Relaxed structures from a DFT study of an adlayer of atomic H on Si-terminated PtSi(011) (axes b < a < c)

They can include metastable forms and reference structures, such as a clean host or a free molecule. Learned potentials proposed many of the starting structures, and made any amorphous part.

A slab (H28Pt48Si48), relaxed in rev-vdW-DF2 with the first 48 atoms held:
124
Lattice="13.2958 0 0 -5.9615 11.8844 0 0 0 22.5" pbc="T T F"
Si 6.135 1.099 6
Si 12.101 1.52 6
Si 1.321 4.07 6
Si 7.286 4.491 6
Si -3.494 7.041 6
Si 2.472 7.462 6
Si 4.988 10.012 6
Si -2.342 10.433 6
Pt 3.877 0.831 6.859
Pt 8.06 2.352 6.859
Pt -0.938 3.802 6.859
Pt 3.245 5.323 6.859
Pt 7.544 6.773 6.859
Pt -1.569 8.294 6.859
Pt 2.729 9.744 6.859
Pt 6.912 11.265 6.859
Pt 10.164 0.376 7.21
Pt 1.167 1.826 7.21
Pt 5.35 3.347 7.21
Pt 9.648 4.797 7.21
Pt 0.535 6.318 7.21
Pt 4.834 7.768 7.21
Pt -4.279 9.289 7.21
Pt 0.019 10.739 7.21
Si 7.906 0.108 8.069
Si 10.422 2.658 8.069
Si 3.091 3.079 8.069
Si 5.607 5.629 8.069
Si -1.723 6.051 8.069
Si 0.793 8.601 8.069
Si 6.758 9.022 8.069
Si -4.021 11.572 8.069
Si 4.608 0.151 9.099
Si 7.124 2.701 9.099
Si -0.206 3.122 9.099
Si 2.31 5.672 9.099
Si 8.275 6.093 9.099
Si -2.505 8.643 9.099
Si 3.461 9.065 9.099
Si 5.977 11.615 9.099
Pt 0.567 0.984 9.958
Pt 4.866 2.433 9.958
Pt 9.049 3.955 9.958
Pt 0.051 5.405 9.958
Pt 4.234 6.926 9.958
Pt 8.533 8.376 9.958
Pt -0.58 9.897 9.958
Pt 3.719 11.347 9.958
Pt 11.152 1.951 10.275
Pt 6.322 4.941 10.276
Pt 1.524 7.893 10.275
Pt -3.307 10.883 10.277
Pt 6.965 0.44 10.371
Pt 2.184 3.476 10.365
Pt -2.663 6.382 10.371
Pt 5.851 9.417 10.364
Si 2.876 1.3 11.114
Si -1.88 4.234 11.095
Si 6.543 7.242 11.114
Si 1.788 10.176 11.095
Si 8.886 1.724 11.214
Si -0.743 7.666 11.214
Si 4.059 4.747 11.308
Si 7.726 10.689 11.307
Si 5.521 1.556 12.18
Si 8.123 4.203 12.213
Si 0.732 4.59 12.156
Si 9.187 7.498 12.18
Si -1.507 10.145 12.213
Si 4.401 10.532 12.157
Si -0.264 1.204 12.307
Si 3.402 7.145 12.307
Pt 10.592 0.871 12.942
Pt 5.695 3.826 12.916
Pt 0.963 6.812 12.941
Pt -3.935 9.768 12.918
Pt 1.685 2.647 13.09
Pt 5.351 8.587 13.089
Pt 3.554 0.36 13.215
Pt 10.133 5.511 13.175
Pt 7.221 6.302 13.215
Pt 0.504 11.454 13.175
Pt -1.15 3.337 13.269
Pt 2.516 9.279 13.269
Pt 8.026 2.092 13.597
Pt -1.603 8.034 13.597
Pt 3.249 5.102 13.915
Pt 6.91 11.04 13.909
Si 3.871 2.653 14.098
Si -0.898 5.682 14.119
Si 7.537 8.594 14.099
Si 2.77 11.624 14.118
H 6.719 3.009 14.224
H -2.911 8.952 14.224
H 11.407 0.061 14.303
Si 9.991 3.259 14.288
H 1.776 5.998 14.3
Si 0.362 9.202 14.288
H 1.368 2.427 14.64
H 5.035 8.366 14.639
H 0.139 0.405 14.726
H 9.76 5.653 14.733
H 3.791 6.369 14.714
H 0.132 11.595 14.734
H -0.977 2.847 14.822
H 2.689 8.79 14.822
H 7.384 5.766 14.856
H -2.243 11.712 14.857
Si 5.651 5.444 14.981
Si -3.976 11.393 14.979
H 7.848 1.804 15.185
H -1.78 7.747 15.186
H 2.881 4.586 15.393
H 6.533 10.518 15.383
H 4.202 2.423 15.536
H 7.867 8.366 15.537
H -0.642 5.538 15.583
H 3.026 11.479 15.582
H 1.76 0.717 15.84
H 10.033 3.402 15.773
H 5.426 6.652 15.842
H 0.404 9.346 15.773
H 5.804 4.348 15.991
H -3.833 10.297 15.991

A slab (H28Pt48Si48), relaxed in rev-vdW-DF2 with the first 48 atoms held:
124
Lattice="13.2958 0 0 -5.9615 11.8844 0 0 0 22.5" pbc="T T F"
Si 6.135 1.099 6
Si 12.101 1.52 6
Si 1.321 4.07 6
Si 7.286 4.491 6
Si -3.494 7.041 6
Si 2.472 7.462 6
Si 4.988 10.012 6
Si -2.342 10.433 6
Pt 3.877 0.831 6.859
Pt 8.06 2.352 6.859
Pt -0.938 3.802 6.859
Pt 3.245 5.323 6.859
Pt 7.544 6.773 6.859
Pt -1.569 8.294 6.859
Pt 2.729 9.744 6.859
Pt 6.912 11.265 6.859
Pt 10.164 0.376 7.21
Pt 1.167 1.826 7.21
Pt 5.35 3.347 7.21
Pt 9.648 4.797 7.21
Pt 0.535 6.318 7.21
Pt 4.834 7.768 7.21
Pt -4.279 9.289 7.21
Pt 0.019 10.739 7.21
Si 7.906 0.108 8.069
Si 10.422 2.658 8.069
Si 3.091 3.079 8.069
Si 5.607 5.629 8.069
Si -1.723 6.051 8.069
Si 0.793 8.601 8.069
Si 6.758 9.022 8.069
Si -4.021 11.572 8.069
Si 4.608 0.151 9.099
Si 7.124 2.701 9.099
Si -0.206 3.122 9.099
Si 2.31 5.672 9.099
Si 8.275 6.093 9.099
Si -2.505 8.643 9.099
Si 3.461 9.065 9.099
Si 5.977 11.615 9.099
Pt 0.567 0.984 9.958
Pt 4.866 2.433 9.958
Pt 9.049 3.955 9.958
Pt 0.051 5.405 9.958
Pt 4.234 6.926 9.958
Pt 8.533 8.376 9.958
Pt -0.58 9.897 9.958
Pt 3.719 11.347 9.958
Pt 11.152 1.951 10.275
Pt 6.322 4.941 10.276
Pt 1.524 7.894 10.275
Pt -3.307 10.883 10.276
Pt 6.965 0.44 10.371
Pt 2.185 3.476 10.365
Pt -2.663 6.382 10.371
Pt 5.851 9.418 10.365
Si 2.876 1.3 11.114
Si -1.88 4.234 11.095
Si 6.543 7.242 11.115
Si 1.787 10.176 11.095
Si 8.886 1.724 11.215
Si -0.743 7.666 11.214
Si 4.059 4.747 11.308
Si 7.726 10.689 11.308
Si 5.52 1.556 12.181
Si 8.122 4.203 12.213
Si 0.732 4.589 12.155
Si 9.187 7.498 12.18
Si -1.506 10.145 12.212
Si 4.399 10.531 12.155
Si -0.264 1.202 12.308
Si 3.404 7.146 12.308
Pt 10.591 0.869 12.941
Pt 5.695 3.826 12.917
Pt 0.963 6.811 12.941
Pt -3.934 9.768 12.916
Pt 1.685 2.646 13.091
Pt 5.353 8.589 13.091
Pt 3.554 0.36 13.215
Pt 10.134 5.511 13.175
Pt 7.222 6.302 13.216
Pt 0.504 11.454 13.175
Pt -1.15 3.336 13.269
Pt 2.516 9.278 13.268
Pt 8.027 2.092 13.597
Pt -1.602 8.034 13.597
Pt 3.251 5.103 13.915
Pt 6.916 11.045 13.916
Si 3.871 2.653 14.099
Si -0.898 5.681 14.118
Si 7.538 8.595 14.1
Si 2.769 11.624 14.118
H 6.719 3.009 14.225
H -2.909 8.952 14.224
H 11.402 0.056 14.3
Si 9.991 3.26 14.288
H 1.776 5.997 14.299
Si 0.362 9.202 14.288
H 1.368 2.426 14.64
H 5.037 8.368 14.641
H 0.12 0.424 14.722
H 9.76 5.654 14.733
H 3.791 6.368 14.717
H 0.13 11.596 14.733
H -0.978 2.845 14.822
H 2.688 8.788 14.821
H 7.386 5.767 14.857
H -2.246 11.708 14.855
Si 5.653 5.443 14.982
Si -3.978 11.385 14.979
H 7.85 1.803 15.186
H -1.779 7.745 15.185
H 2.882 4.586 15.393
H 6.545 10.528 15.393
H 4.201 2.424 15.537
H 7.87 8.367 15.538
H -0.641 5.537 15.582
H 3.026 11.478 15.582
H 1.759 0.71 15.839
H 10.034 3.404 15.773
H 5.427 6.652 15.842
H 0.405 9.345 15.773
H 5.806 4.348 15.992
H -3.826 10.289 15.99

A slab (H32Pt48Si48), relaxed in rev-vdW-DF2 with the first 48 atoms held:
128
Lattice="13.2958 0 0 -5.9615 11.8844 0 0 0 22.5" pbc="T T F"
Si 6.135 1.099 6
Si 12.101 1.52 6
Si 1.321 4.07 6
Si 7.286 4.491 6
Si -3.494 7.041 6
Si 2.472 7.462 6
Si 4.988 10.012 6
Si -2.342 10.433 6
Pt 3.877 0.831 6.859
Pt 8.06 2.352 6.859
Pt -0.938 3.802 6.859
Pt 3.245 5.323 6.859
Pt 7.544 6.773 6.859
Pt -1.569 8.294 6.859
Pt 2.729 9.744 6.859
Pt 6.912 11.265 6.859
Pt 10.164 0.376 7.21
Pt 1.167 1.826 7.21
Pt 5.35 3.347 7.21
Pt 9.648 4.797 7.21
Pt 0.535 6.318 7.21
Pt 4.834 7.768 7.21
Pt -4.279 9.289 7.21
Pt 0.019 10.739 7.21
Si 7.906 0.108 8.069
Si 10.422 2.658 8.069
Si 3.091 3.079 8.069
Si 5.607 5.629 8.069
Si -1.723 6.051 8.069
Si 0.793 8.601 8.069
Si 6.758 9.022 8.069
Si -4.021 11.572 8.069
Si 4.608 0.151 9.099
Si 7.124 2.701 9.099
Si -0.206 3.122 9.099
Si 2.31 5.672 9.099
Si 8.275 6.093 9.099
Si -2.505 8.643 9.099
Si 3.461 9.065 9.099
Si 5.977 11.615 9.099
Pt 0.567 0.984 9.958
Pt 4.866 2.433 9.958
Pt 9.049 3.955 9.958
Pt 0.051 5.405 9.958
Pt 4.234 6.926 9.958
Pt 8.533 8.376 9.958
Pt -0.58 9.897 9.958
Pt 3.719 11.347 9.958
Pt 6.954 0.445 10.271
Pt 2.14 3.416 10.271
Pt -2.675 6.387 10.27
Pt 5.807 9.358 10.27
Pt 11.155 1.984 10.401
Pt 6.341 4.955 10.401
Pt 1.527 7.926 10.401
Pt -3.288 10.898 10.401
Si 8.905 1.673 11.084
Si 4.09 4.643 11.084
Si -0.724 7.615 11.084
Si 7.758 10.586 11.084
Si 2.966 1.289 11.273
Si -1.848 4.26 11.273
Si 6.633 7.231 11.272
Si 1.819 10.202 11.273
Si -0.528 1.196 12.173
Si 5.455 1.738 12.239
Si 7.953 4.168 12.173
Si 0.641 4.709 12.239
Si 3.139 7.139 12.173
Si 9.123 7.681 12.239
Si -1.676 10.11 12.173
Si 4.308 10.652 12.239
Pt 1.419 2.364 12.897
Pt 9.9 5.335 12.897
Pt 5.086 8.306 12.897
Pt 0.271 11.277 12.897
Pt 7.769 1.942 13.181
Pt 2.954 4.913 13.182
Pt -1.86 7.885 13.182
Pt 6.621 10.855 13.181
Pt 10.575 1.115 13.264
Pt 5.76 4.086 13.263
Pt 0.946 7.057 13.264
Pt -3.868 10.029 13.265
Pt 3.693 0.681 13.727
Pt -1.122 3.651 13.726
Pt 7.36 6.622 13.725
Pt 2.545 9.594 13.726
H 7.424 0.366 13.845
H 2.611 3.337 13.844
H -2.205 6.309 13.844
H 6.276 9.28 13.845
Si 1.229 0.252 14.124
Si 9.71 3.223 14.123
Si 4.897 6.194 14.123
Si 0.082 9.165 14.124
H 0.286 2.798 14.254
H 8.768 5.769 14.254
H 3.954 8.74 14.254
H -0.86 11.711 14.255
H 7.481 2 14.782
H 2.667 4.97 14.783
H -2.147 7.941 14.783
H 6.334 10.913 14.782
H 10.826 0.972 14.877
H 6.007 3.941 14.878
H 1.198 6.915 14.877
H -3.612 9.888 14.877
Si 4.697 2.51 14.958
Si -0.117 5.481 14.955
Si 8.364 8.453 14.954
Si 3.55 11.424 14.956
H 3.385 0.385 15.287
H -1.43 3.356 15.286
H 7.052 6.326 15.285
H 2.237 9.298 15.286
H 0.936 0.427 15.578
H 9.418 3.398 15.577
H 4.604 6.369 15.577
H -0.211 9.341 15.577
H 8.564 0.272 15.847
H 5.736 1.877 15.83
H 3.75 3.243 15.848
H 0.922 4.849 15.827
H -1.064 6.214 15.846
H -3.893 7.82 15.826
H 7.418 9.185 15.845
H 4.589 10.791 15.828

A slab (H32Pt48Si48), relaxed in rev-vdW-DF2 with the first 48 atoms held:
128
Lattice="13.2958 0 0 -5.9615 11.8844 0 0 0 22.5" pbc="T T F"
Si 6.135 1.099 6
Si 12.101 1.52 6
Si 1.321 4.07 6
Si 7.286 4.491 6
Si -3.494 7.041 6
Si 2.472 7.462 6
Si 4.988 10.012 6
Si -2.342 10.433 6
Pt 3.877 0.831 6.859
Pt 8.06 2.352 6.859
Pt -0.938 3.802 6.859
Pt 3.245 5.323 6.859
Pt 7.544 6.773 6.859
Pt -1.569 8.294 6.859
Pt 2.729 9.744 6.859
Pt 6.912 11.265 6.859
Pt 10.164 0.376 7.21
Pt 1.167 1.826 7.21
Pt 5.35 3.347 7.21
Pt 9.648 4.797 7.21
Pt 0.535 6.318 7.21
Pt 4.834 7.768 7.21
Pt -4.279 9.289 7.21
Pt 0.019 10.739 7.21
Si 7.906 0.108 8.069
Si 10.422 2.658 8.069
Si 3.091 3.079 8.069
Si 5.607 5.629 8.069
Si -1.723 6.051 8.069
Si 0.793 8.601 8.069
Si 6.758 9.022 8.069
Si -4.021 11.572 8.069
Si 4.608 0.151 9.099
Si 7.124 2.701 9.099
Si -0.206 3.122 9.099
Si 2.31 5.672 9.099
Si 8.275 6.093 9.099
Si -2.505 8.643 9.099
Si 3.461 9.065 9.099
Si 5.977 11.615 9.099
Pt 0.567 0.984 9.958
Pt 4.866 2.433 9.958
Pt 9.049 3.955 9.958
Pt 0.051 5.405 9.958
Pt 4.234 6.926 9.958
Pt 8.533 8.376 9.958
Pt -0.58 9.897 9.958
Pt 3.719 11.347 9.958
Pt 6.961 0.445 10.279
Pt 2.123 3.417 10.257
Pt 6.36 4.956 10.271
Pt -2.675 6.391 10.254
Pt 5.803 9.363 10.274
Pt 11.148 1.977 10.395
Pt 1.528 7.912 10.399
Pt -3.278 10.899 10.405
Si 8.891 1.69 11.084
Si 4.127 4.601 11.098
Si -0.726 7.619 11.07
Si 7.762 10.579 11.075
Si 2.962 1.291 11.276
Si -1.86 4.256 11.255
Si 6.615 7.196 11.261
Si 1.784 10.208 11.271
Si -0.543 1.192 12.175
Si 7.662 4.305 12.235
Si 0.693 4.68 12.233
Si 3.186 7.057 12.182
Si 9.094 7.663 12.246
Si -1.656 10.127 12.19
Si 4.302 10.618 12.224
Si 5.371 1.806 12.307
Pt 9.844 5.319 12.829
Pt 1.419 2.365 12.891
Pt 5.102 8.268 12.882
Pt 0.268 11.318 12.966
Pt 7.682 2.026 13.067
Pt 10.521 1.112 13.217
Pt 0.99 7.003 13.212
Pt -1.852 7.876 13.162
Pt -3.9 9.987 13.227
Pt 6.6 10.836 13.165
Pt 3.138 4.87 13.274
Pt -1.145 3.645 13.703
H -2.175 6.263 13.725
Pt 2.536 9.57 13.685
Pt 3.636 0.594 13.75
H 2.666 3.257 13.81
Pt 7.339 6.492 13.755
H 6.271 9.264 13.838
H 7.311 0.521 13.959
Si 9.675 3.222 14.047
Si 1.197 0.228 14.111
Pt 5.703 3.812 14.111
Si 0.093 9.134 14.097
H 0.267 2.793 14.239
H 3.949 8.709 14.213
H 8.819 5.712 14.254
Si 4.934 6.175 14.273
H -0.847 11.684 14.287
H 6.981 2.866 14.647
H 10.752 0.969 14.833
H 2.714 4.93 14.848
H -2.146 7.875 14.764
H -3.665 9.838 14.846
H 6.276 10.912 14.759
H 1.126 6.839 14.851
Si 8.345 8.404 14.931
Si 3.484 11.432 14.911
Si -0.119 5.446 14.951
H 2.239 9.259 15.245
H 3.343 0.186 15.288
H -1.496 3.342 15.256
H 7.125 6.272 15.338
Si 4.457 2.199 15.359
H 9.339 3.35 15.5
H 0.901 0.408 15.564
H 5.573 4.331 15.632
H 4.554 6.636 15.64
H -0.189 9.276 15.557
H 8.493 0.285 15.79
H 0.913 4.795 15.817
H -1.062 6.198 15.829
H -3.895 7.796 15.801
H 7.401 9.144 15.819
H 4.531 10.823 15.792
H 3.359 2.785 16.186
H 5.399 1.497 16.289

A slab (H37Pt48Si48), relaxed in rev-vdW-DF2 with the first 48 atoms held:
133
Lattice="13.2958 0 0 -5.9615 11.8844 0 0 0 22.5" pbc="T T F"
Si 6.135 1.099 6
Si 12.101 1.52 6
Si 1.321 4.07 6
Si 7.286 4.491 6
Si -3.494 7.041 6
Si 2.472 7.462 6
Si 4.988 10.012 6
Si -2.342 10.433 6
Pt 3.877 0.831 6.859
Pt 8.06 2.352 6.859
Pt -0.938 3.802 6.859
Pt 3.245 5.323 6.859
Pt 7.544 6.773 6.859
Pt -1.569 8.294 6.859
Pt 2.729 9.744 6.859
Pt 6.912 11.265 6.859
Pt 10.164 0.376 7.21
Pt 1.167 1.826 7.21
Pt 5.35 3.347 7.21
Pt 9.648 4.797 7.21
Pt 0.535 6.318 7.21
Pt 4.834 7.768 7.21
Pt -4.279 9.289 7.21
Pt 0.019 10.739 7.21
Si 7.906 0.108 8.069
Si 10.422 2.658 8.069
Si 3.091 3.079 8.069
Si 5.607 5.629 8.069
Si -1.723 6.051 8.069
Si 0.793 8.601 8.069
Si 6.758 9.022 8.069
Si -4.021 11.572 8.069
Si 4.608 0.151 9.099
Si 7.124 2.701 9.099
Si -0.206 3.122 9.099
Si 2.31 5.672 9.099
Si 8.275 6.093 9.099
Si -2.505 8.643 9.099
Si 3.461 9.065 9.099
Si 5.977 11.615 9.099
Pt 0.567 0.984 9.958
Pt 4.866 2.433 9.958
Pt 9.049 3.955 9.958
Pt 0.051 5.405 9.958
Pt 4.234 6.926 9.958
Pt 8.533 8.376 9.958
Pt -0.58 9.897 9.958
Pt 3.719 11.347 9.958
Pt 6.976 0.482 10.35
Pt 6.365 5.008 10.343
Pt 1.566 7.956 10.332
Pt -3.276 10.938 10.322
Pt 11.179 2.032 10.35
Pt 2.162 3.463 10.359
Pt -2.636 6.44 10.386
Pt 5.837 9.402 10.351
Si 1.731 10.228 11.341
Si 2.865 1.316 11.357
Si 8.959 1.633 11.384
Si -1.939 4.285 11.376
Si 4.154 4.591 11.384
Si 6.579 7.265 11.366
Si -0.656 7.582 11.388
Si 7.812 10.551 11.392
Si -0.358 1.049 12.141
Si 8.15 3.99 12.15
Si 5.313 1.646 12.176
Si 0.426 4.647 12.21
Si 3.384 6.932 12.151
Si 9.029 7.619 12.18
Si -1.465 9.808 12.183
Si 4.151 10.593 12.191
Pt 10.775 0.836 12.994
Pt 1.296 2.56 12.996
Pt 5.98 3.779 12.978
Pt 9.835 5.486 13.004
Pt 1.176 6.784 12.959
Pt 5.007 8.481 12.974
Pt -3.646 9.758 12.994
Pt 0.168 11.394 12.972
H 1.897 8.197 13.66
H 7.144 0.682 13.821
H 2.376 3.714 13.805
H 6.666 5.15 13.848
H -2.385 6.678 13.828
H 11.474 2.148 13.941
H 6.013 9.627 13.875
Pt 3.583 0.829 13.991
Pt 8.271 2.007 13.969
Pt 3.545 5.004 13.982
Pt 7.324 6.79 14.022
Pt 2.455 9.813 14.048
Pt 7.15 10.945 13.964
H -2.994 11.06 13.953
Pt -1.289 3.798 14.185
H 5.139 0.025 14.335
H 6.645 2.939 14.295
H 1.996 5.948 14.253
Pt -1.246 7.937 14.296
H -2.812 8.893 14.278
H 5.54 11.861 14.286
H 0.362 3.049 14.39
H 8.893 6.014 14.393
H 0.227 6.964 14.394
H 4.008 8.985 14.351
Si 1.282 0.797 14.622
Si 5.016 6.752 14.634
Si 9.692 3.753 14.659
Si 0.168 9.806 14.78
Si 3.998 2.905 15.192
Si 7.722 8.884 15.195
Si 2.89 11.879 15.248
H 7.944 2.041 15.536
Si -1.098 5.77 15.541
H 6.87 10.998 15.541
H 3.587 0.471 15.551
H 3.29 5.037 15.562
H 7.284 6.393 15.571
H 2.364 9.329 15.575
H -1.216 3.306 15.695
H -1.635 8.13 15.827
H 10.119 0.092 16.041
H 1.087 1.256 16.035
H 5.25 2.925 16.015
H 9.378 4.243 16.039
H 4.801 7.233 16.036
H -4.317 8.973 16.006
H -0.022 10.441 16.125
H 2.895 2.87 16.213
H 6.637 8.83 16.235
H 1.821 11.82 16.306
H 0.154 5.824 16.367
H -2.25 5.793 16.497

A slab (H37Pt48Si48), relaxed in rev-vdW-DF2 with the first 48 atoms held:
133
Lattice="13.2958 0 0 -5.9615 11.8844 0 0 0 22.5" pbc="T T F"
Si 6.135 1.099 6
Si 12.101 1.52 6
Si 1.321 4.07 6
Si 7.286 4.491 6
Si -3.494 7.041 6
Si 2.472 7.462 6
Si 4.988 10.012 6
Si -2.342 10.433 6
Pt 3.877 0.831 6.859
Pt 8.06 2.352 6.859
Pt -0.938 3.802 6.859
Pt 3.245 5.323 6.859
Pt 7.544 6.773 6.859
Pt -1.569 8.294 6.859
Pt 2.729 9.744 6.859
Pt 6.912 11.265 6.859
Pt 10.164 0.376 7.21
Pt 1.167 1.826 7.21
Pt 5.35 3.347 7.21
Pt 9.648 4.797 7.21
Pt 0.535 6.318 7.21
Pt 4.834 7.768 7.21
Pt -4.279 9.289 7.21
Pt 0.019 10.739 7.21
Si 7.906 0.108 8.069
Si 10.422 2.658 8.069
Si 3.091 3.079 8.069
Si 5.607 5.629 8.069
Si -1.723 6.051 8.069
Si 0.793 8.601 8.069
Si 6.758 9.022 8.069
Si -4.021 11.572 8.069
Si 4.608 0.151 9.099
Si 7.124 2.701 9.099
Si -0.206 3.122 9.099
Si 2.31 5.672 9.099
Si 8.275 6.093 9.099
Si -2.505 8.643 9.099
Si 3.461 9.065 9.099
Si 5.977 11.615 9.099
Pt 0.567 0.984 9.958
Pt 4.866 2.433 9.958
Pt 9.049 3.955 9.958
Pt 0.051 5.405 9.958
Pt 4.234 6.926 9.958
Pt 8.533 8.376 9.958
Pt -0.58 9.897 9.958
Pt 3.719 11.347 9.958
Pt 11.18 2.025 10.331
Pt 2.155 3.434 10.322
Pt 7.013 0.478 10.424
Pt 6.366 5.008 10.4
Pt -2.615 6.414 10.412
Pt 1.545 7.99 10.367
Pt 5.811 9.352 10.356
Pt -3.246 10.968 10.46
Si 4.092 4.647 11.224
Si 7.807 10.519 11.337
Si 3.007 1.349 11.418
Si 8.948 1.692 11.388
Si -1.912 4.255 11.38
Si 6.628 7.275 11.386
Si -0.726 7.681 11.376
Si 1.712 10.226 11.468
Si -0.288 1.072 12.137
Si 5.585 1.695 12.095
Si 3.255 7.077 12.111
Si 9.243 7.565 12.09
Si 4.081 10.434 12.121
Si 8.053 3.801 12.247
Si 0.478 4.594 12.235
Si -1.551 9.973 12.164
Pt 10.783 0.717 12.862
Pt 1.02 6.829 12.925
Pt 1.395 2.492 12.991
Pt 5.835 3.848 13.03
Pt 9.751 5.304 13.002
Pt 4.937 8.439 13.088
Pt -3.668 9.647 13.112
Pt 0.146 11.384 13.088
Pt 3.231 4.984 13.529
H 9.412 0.138 13.715
H 11.499 2.124 13.672
Pt 7.523 7.427 13.804
H 1.774 8.166 13.798
Pt 7.094 10.94 13.812
Pt 3.945 1.602 13.924
H 6.421 5.265 13.905
H 5.779 9.707 13.926
H 7.099 0.629 14.027
H -2.49 6.517 13.975
H 8.541 5.97 14.078
H -3.205 11.115 14.09
H 11.547 0.001 14.222
H 4.923 0.158 14.232
Pt -1.234 3.715 14.152
H 1.733 5.931 14.176
Si 5.184 6.289 14.241
Si 1.719 0.446 14.34
Pt 8.514 1.609 14.299
Pt -1.432 7.88 14.338
H 0.454 2.942 14.384
H 6.117 3.16 14.442
H 0.078 7.004 14.366
H 3.929 8.804 14.427
H -2.987 8.792 14.458
Pt 2.233 9.693 14.493
Si 9.725 3.598 14.722
Si -0.073 9.805 14.897
H 2.811 4.908 15.184
H 7.606 2.351 15.362
H 7.842 7.371 15.442
H 6.858 11.116 15.415
H 4.196 1.495 15.542
Si 3.417 3.323 15.47
Si -1.109 5.677 15.513
Si 7.528 9.187 15.467
H -1.22 3.153 15.64
H 5.142 6.262 15.736
H 1.645 0.554 15.83
Si 2.716 11.649 15.83
H -1.795 8.018 15.877
H 2.44 9.049 15.915
H 9.438 4.234 16.049
H -0.469 10.477 16.182
H 2.234 3.005 16.328
H 0.194 5.824 16.25
H -4.56 9.47 16.301
H 4.536 3.768 16.355
H 6.362 9.031 16.391
H 4.095 11.625 16.431
H -2.189 5.658 16.546
H 1.739 11.812 16.955

A slab (H37Pt48Si48), relaxed in rev-vdW-DF2 with the first 48 atoms held:
133
Lattice="13.2958 0 0 -5.9615 11.8844 0 0 0 22.5" pbc="T T F"
Si 6.135 1.099 6
Si 12.101 1.52 6
Si 1.321 4.07 6
Si 7.286 4.491 6
Si -3.494 7.041 6
Si 2.472 7.462 6
Si 4.988 10.012 6
Si -2.342 10.433 6
Pt 3.877 0.831 6.859
Pt 8.06 2.352 6.859
Pt -0.938 3.802 6.859
Pt 3.245 5.323 6.859
Pt 7.544 6.773 6.859
Pt -1.569 8.294 6.859
Pt 2.729 9.744 6.859
Pt 6.912 11.265 6.859
Pt 10.164 0.376 7.21
Pt 1.167 1.826 7.21
Pt 5.35 3.347 7.21
Pt 9.648 4.797 7.21
Pt 0.535 6.318 7.21
Pt 4.834 7.768 7.21
Pt -4.279 9.289 7.21
Pt 0.019 10.739 7.21
Si 7.906 0.108 8.069
Si 10.422 2.658 8.069
Si 3.091 3.079 8.069
Si 5.607 5.629 8.069
Si -1.723 6.051 8.069
Si 0.793 8.601 8.069
Si 6.758 9.022 8.069
Si -4.021 11.572 8.069
Si 4.608 0.151 9.099
Si 7.124 2.701 9.099
Si -0.206 3.122 9.099
Si 2.31 5.672 9.099
Si 8.275 6.093 9.099
Si -2.505 8.643 9.099
Si 3.461 9.065 9.099
Si 5.977 11.615 9.099
Pt 0.567 0.984 9.958
Pt 4.866 2.433 9.958
Pt 9.049 3.955 9.958
Pt 0.051 5.405 9.958
Pt 4.234 6.926 9.958
Pt 8.533 8.376 9.958
Pt -0.58 9.897 9.958
Pt 3.719 11.347 9.958
Pt 1.53 7.949 10.235
Pt 11.198 2.033 10.329
Pt 6.366 4.959 10.295
Pt -2.686 6.394 10.297
Pt 5.814 9.396 10.32
Pt 6.976 0.474 10.366
Pt 2.182 3.456 10.36
Pt -3.283 10.944 10.366
Si -0.729 7.59 11.23
Si 1.733 10.181 11.244
Si 4.152 4.602 11.349
Si 6.477 7.203 11.297
Si 7.782 10.558 11.334
Si 2.884 1.329 11.4
Si 8.971 1.632 11.364
Si -1.899 4.301 11.354
Si -1.583 9.989 12.109
Si -0.229 1.107 12.171
Si 5.252 1.599 12.211
Si 8.158 3.888 12.155
Si 0.541 4.776 12.247
Si 8.837 7.569 12.185
Si 4.224 10.532 12.152
Si 3.329 6.332 12.747
Pt 4.881 8.256 12.849
Pt 10.851 0.824 12.916
Pt 5.954 3.719 12.919
Pt 9.759 5.488 12.941
Pt 1.121 6.995 12.895
Pt 1.387 2.636 13.024
Pt -3.731 9.7 12.959
Pt 0.16 11.369 12.967
Pt 2.419 9.616 13.649
H 6.033 9.565 13.555
H 11.561 2.226 13.717
H 2.497 3.933 13.726
H 6.58 5.145 13.694
Pt -1.516 7.84 13.688
H 7.216 0.651 13.877
Pt 7.142 10.926 13.852
Pt -1.237 3.889 14.035
H -2.79 6.703 13.955
H -2.995 10.856 14.024
Pt 3.586 0.607 14.129
Pt 8.338 1.97 14.148
Pt 7.116 6.783 14.054
H 3.923 8.9 14.203
H 5.556 11.806 14.221
H 9.819 1.083 14.319
H 6.711 2.901 14.256
H 8.672 5.942 14.283
Si 0.17 9.315 14.338
H 0.381 3.16 14.371
H 1.499 6.512 14.359
H -3.643 8.966 14.374
H -0.733 11.679 14.399
Si 1.28 0.801 14.577
Pt 3.867 4.473 14.629
Si 9.746 3.837 14.691
Si 4.839 6.645 14.717
H 2.158 8.96 15.117
Si -0.987 5.995 15.194
H -1.986 8.132 15.208
Si 7.348 8.883 15.237
Si 2.513 11.498 15.158
H 6.929 10.926 15.457
H 3.599 0.128 15.649
H -1.286 3.423 15.568
H 7.191 6.362 15.591
H 8.032 2.043 15.714
Si 4.141 2.359 15.704
H 2.774 4.913 15.706
H 4.993 4.601 15.781
H -0.004 9.649 15.784
H 3.791 11.523 15.948
H 0.977 1.254 15.973
H 0.288 6.185 15.961
H 4.469 7.372 15.967
H 9.516 4.407 16.056
H 8.558 8.967 16.122
H 5.513 2.066 16.235
H -2.057 5.964 16.247
H 6.176 8.883 16.178
H 1.399 11.442 16.153
H 3.229 2.248 16.891
